Relaxed crystal structures

B10F12 (I41/a), relaxed in r2SCAN+rVV10:
{"group": "I4_1/a", "origin": 2, "cell": {"a": 6.229, "c": 26.717}, "sites": [["B", "8e", 0, 0.25, 0.0402], ["B", "16f", 0.0823, 0.1522, 0.1], ["B", "16f", 0.2202, 0.4868, 0.6711], ["F", "16f", 0.0136, 0.017, 0.3387], ["F", "16f", 0.059, 0.4738, 0.4438], ["F", "16f", 0.1046, 0.1009, 0.2359]]}

NaB3S5 (P1), relaxed in r2SCAN+rVV10:
{"group": "P1", "cell": {"a": 5.412, "b": 6.041, "c": 5.788, "alpha": 89.99, "beta": 73.29, "gamma": 68.4}, "sites": [["Na", "1a", 0, 0, 0], ["B", "1a", 0.2256, 0.5198, 0.3627], ["B", "1a", 0.5601, 0.1891, 0.6202], ["B", "1a", 0.6136, 0.665, 0.5513], ["S", "1a", 0.2701, 0.7712, 0.4724], ["S", "1a", 0.45, 0.2071, 0.3492], ["S", "1a", 0.5855, -0.0782, 0.7748], ["S", "1a", 0.6372, 0.4104, 0.7589], ["S", "1a", 0.9227, 0.5761, 0.2511]]}

NaB3S5 (Pna21), relaxed in r2SCAN+rVV10:
{"group": "Pna2_1", "cell": {"a": 11.637, "b": 9.775, "c": 5.913}, "sites": [["Na", "4a", 0.0695, 0.9088, 0.944], ["B", "4a", -0.0096, 0.3501, 0.8033], ["B", "4a", 0.1869, 0.5273, -0.0212], ["B", "4a", 0.1565, 0.2291, 0.1512], ["S", "4a", 0.0753, 0.4974, 0.7507], ["S", "4a", 0.1476, 0.6811, 0.1688], ["S", "4a", 0.0318, 0.1995, 0.9709], ["S", "4a", 0.2361, 0.3824, 0.1787], ["S", "4a", 0.3312, 0.5741, 0.8233]]}

CaB4O6F2 (P-1), relaxed in r2SCAN+rVV10:
{"group": "P-1", "cell": {"a": 6.41, "b": 6.462, "c": 8.713, "alpha": 100.67, "beta": 98.74, "gamma": 119.75}, "sites": [["Ca", "2i", 0.1037, 0.3807, 0.2611], ["B", "2i", 0.0372, 0.2621, 0.8227], ["B", "2i", 0.2957, 0.1238, 0.7182], ["B", "2i", 0.3578, 0.5155, 0.6969], ["B", "2i", 0.4261, 0.0366, 0.2735], ["O", "2i", 0.0824, 0.0666, 0.7605], ["O", "2i", 0.2059, 0.499, 0.8035], ["O", "2i", 0.2187, 0.8086, 0.25], ["O", "2i", 0.3413, 0.9351, 0.7011], ["O", "2i", 0.4464, 0.3448, 0.6933], ["O", "2i", 0.4176, 0.2413, 0.2705], ["F", "2i", 0.0645, 0.2889, 0.9953], ["F", "2i", 0.2007, 0.4433, 0.5299]]}

K3B6O10Br (R3m), relaxed in r2SCAN+rVV10:
{"group": "R3m", "cell": {"a": 10.089, "c": 8.748}, "sites": [["K", "9b", 0.1525, 0.8475, 0], ["B", "9b", 0.1507, 0.8493, 0.555], ["B", "9b", 0.2463, 0.7537, 0.3362], ["O", "3a", 0, 0, 0.6604], ["O", "9b", 0.2235, 0.7765, 0.4956], ["O", "18c", 0.0995, 0.432, 0.2577], ["Br", "3a", 0, 0, 0.2239]]}
